Relaxed crystal structures

Rb2ZnI4 (P21/m), relaxed in r2SCAN:
{"group": "P2_1/m", "cell": {"a": 7.801, "b": 8.217, "c": 10.346, "beta": 109.34}, "sites": [["Rb", "2e", 0.2002, 0.25, 0.5412], ["Rb", "2e", 0.2878, 0.25, 0.0811], ["Zn", "2e", 0.203, 0.75, 0.288], ["I", "2e", 0.3738, 0.75, 0.5538], ["I", "2e", 0.4171, 0.75, 0.1402], ["I", "4f", 0.9867, 0.0029, 0.2261]]}

Rb2GeBr4 (P21/m), relaxed in r2SCAN:
{"group": "P2_1/m", "cell": {"a": 7.73, "b": 7.179, "c": 10.407, "beta": 116.73}, "sites": [["Rb", "2e", 0.1838, 0.25, 0.5858], ["Rb", "2e", 0.2889, 0.25, 0.0581], ["Ge", "2e", 0.3206, 0.75, 0.3493], ["Br", "2e", 0.3083, 0.75, 0.611], ["Br", "2e", 0.3899, 0.75, 0.0982], ["Br", "4f", 0.0755, 0.0002, 0.2533]]}

Rb2SiBr4 (P21/m), relaxed in r2SCAN:
{"group": "P2_1/m", "cell": {"a": 7.688, "b": 7.12, "c": 10.555, "beta": 118.31}, "sites": [["Rb", "2e", 0.2122, 0.25, 0.6054], ["Rb", "2e", 0.2808, 0.25, 0.0519], ["Si", "2e", 0.3213, 0.75, 0.381], ["Br", "2e", 0.2985, 0.75, 0.608], ["Br", "2e", 0.375, 0.75, 0.0777], ["Br", "4f", 0.09, 0.9969, 0.272]]}

Rb2GeBr4 (P42/m), relaxed in r2SCAN:
{"group": "P4_2/m", "cell": {"a": 12.652, "c": 7.259}, "sites": [["Rb", "4j", 0.583, 0.1602, 0.5], ["Rb", "4j", 0.1075, 0.1633, 0.5], ["Ge", "4j", 0.3723, 0.2101, 0], ["Br", "4j", 0.5738, 0.2348, 0], ["Br", "4j", 0.1058, 0.1586, 0], ["Br", "8k", 0.3628, 0.0828, 0.2531]]}

Rb2GeBr4 (Pnma), relaxed in r2SCAN:
{"group": "Pnma", "cell": {"a": 9.451, "b": 7.281, "c": 14.941}, "sites": [["Rb", "4c", 0.5845, 0.25, 0.4174], ["Rb", "4c", 0.0485, 0.25, 0.7074], ["Ge", "4c", 0.1101, 0.25, 0.4517], ["Br", "4c", 0.9293, 0.25, 0.3235], ["Br", "4c", 0.3626, 0.25, 0.6035], ["Br", "8d", 0.2493, 0.9949, 0.3881]]}

Rb2BeH4 (Pnma), relaxed in r2SCANh:
{"group": "Pnma", "cell": {"a": 7.937, "b": 5.772, "c": 10.104}, "sites": [["Rb", "4c", 0.6558, 0.25, 0.4033], ["Rb", "4c", 0.9842, 0.25, 0.6822], ["Be", "4c", 0.2474, 0.25, 0.4148], ["H", "4c", 0.0638, 0.25, 0.4055], ["H", "4c", 0.3054, 0.25, 0.5524], ["H", "8d", 0.3136, 0.0439, 0.3494]]}

Rb2GeBr4 (P-1), relaxed in r2SCAN:
{"group": "P-1", "cell": {"a": 7.099, "b": 12.522, "c": 12.888, "alpha": 99.47, "beta": 91.33, "gamma": 90.49}, "sites": [["Rb", "2i", 0.0044, 0.3034, 0.3832], ["Rb", "2i", 0.1444, 0.4102, 0.8879], ["Rb", "2i", 0.467, 0.5969, 0.3716], ["Rb", "2i", 0.4873, 0.0376, 0.312], ["Ge", "2i", 0.0154, 0.1714, 0.699], ["Ge", "2i", 0.4576, 0.7417, 0.9157], ["Br", "2i", 0.0147, 0.9779, 0.7378], ["Br", "2i", 0.028, 0.4302, 0.6429], ["Br", "2i", 0.1175, 0.6891, 0.9086], ["Br", "2i", 0.2387, 0.8515, 0.4344], ["Br", "2i", 0.2695, 0.152, 0.5714], ["Br", "2i", 0.4083, 0.4441, 0.1158], ["Br", "2i", 0.4926, 0.7722, 0.117], ["Br", "2i", 0.4927, 0.6866, 0.6403]]}

Rb2GeBr4 (Pnma), relaxed in r2SCAN:
{"group": "Pnma", "cell": {"a": 12.638, "b": 7.279, "c": 11.155}, "sites": [["Rb", "4c", 0.1811, 0.25, 0.1878], ["Rb", "4c", 0.0969, 0.25, 0.6202], ["Ge", "4c", 0.9209, 0.25, 0.045], ["Br", "4c", 0.8847, 0.25, 0.8207], ["Br", "4c", 0.9526, 0.25, 0.3544], ["Br", "8d", 0.7947, 0.9981, 0.0834]]}

Rb2HgH4 (Pnma), relaxed in r2SCANh:
{"group": "Pnma", "cell": {"a": 8.425, "b": 6.181, "c": 10.955}, "sites": [["Rb", "4c", 0.6618, 0.25, 0.4085], ["Rb", "4c", 0.9834, 0.25, 0.6856], ["Hg", "4c", 0.2388, 0.25, 0.4172], ["H", "4c", 0.0277, 0.25, 0.4073], ["H", "4c", 0.3067, 0.25, 0.5738], ["H", "8d", 0.3185, 0.0126, 0.3455]]}

Rb2HgH4 (Cmcm), relaxed in r2SCANh:
{"group": "Cmcm", "cell": {"a": 6.219, "b": 10.897, "c": 8.917}, "sites": [["Rb", "4a", 0, 0, 0], ["Rb", "4c", 0, 0.3101, 0.25], ["Hg", "4c", 0, 0.6487, 0.25], ["H", "8f", 0, 0.2589, 0.585], ["H", "8g", 0.2336, 0.5503, 0.25]]}

Rb2HgH4 (Fddd), relaxed in r2SCANh:
{"group": "Fddd", "origin": 2, "cell": {"a": 7.077, "b": 15.043, "c": 11.543}, "sites": [["Rb", "16g", 0.125, 0.125, 0.4429], ["Hg", "8a", 0.125, 0.125, 0.125], ["H", "32h", 0.9778, 0.0587, 0.2191]]}

Rb2HgH4 (Fddd), relaxed in r2SCAN:
{"group": "Fddd", "origin": 2, "cell": {"a": 7.077, "b": 15.043, "c": 11.543}, "sites": [["Rb", "16g", 0.125, 0.125, 0.4429], ["Hg", "8a", 0.125, 0.125, 0.125], ["H", "32h", 0.9778, 0.0587, 0.2191]]}

Rb2ZnBr4 (P21/m), relaxed in r2SCANh:
{"group": "P2_1/m", "cell": {"a": 7.232, "b": 7.581, "c": 9.75, "beta": 109.71}, "sites": [["Rb", "2e", 0.1955, 0.25, 0.537], ["Rb", "2e", 0.3004, 0.25, 0.0847], ["Zn", "2e", 0.2014, 0.75, 0.2839], ["Br", "2e", 0.3653, 0.75, 0.5458], ["Br", "2e", 0.4197, 0.75, 0.1457], ["Br", "4f", 0.9863, 0.0019, 0.2226]]}

Rb2HgH4 (P21/m), relaxed in r2SCAN:
{"group": "P2_1/m", "cell": {"a": 6.296, "b": 6.152, "c": 8.633, "beta": 103.74}, "sites": [["Rb", "2e", 0.2218, 0.25, 0.5239], ["Rb", "2e", 0.2763, 0.25, 0.0517], ["Hg", "2e", 0.2029, 0.75, 0.2754], ["H", "2e", 0.3128, 0.75, 0.4881], ["H", "2e", 0.4116, 0.75, 0.1657], ["H", "4f", 0.0265, 0.9834, 0.2275]]}
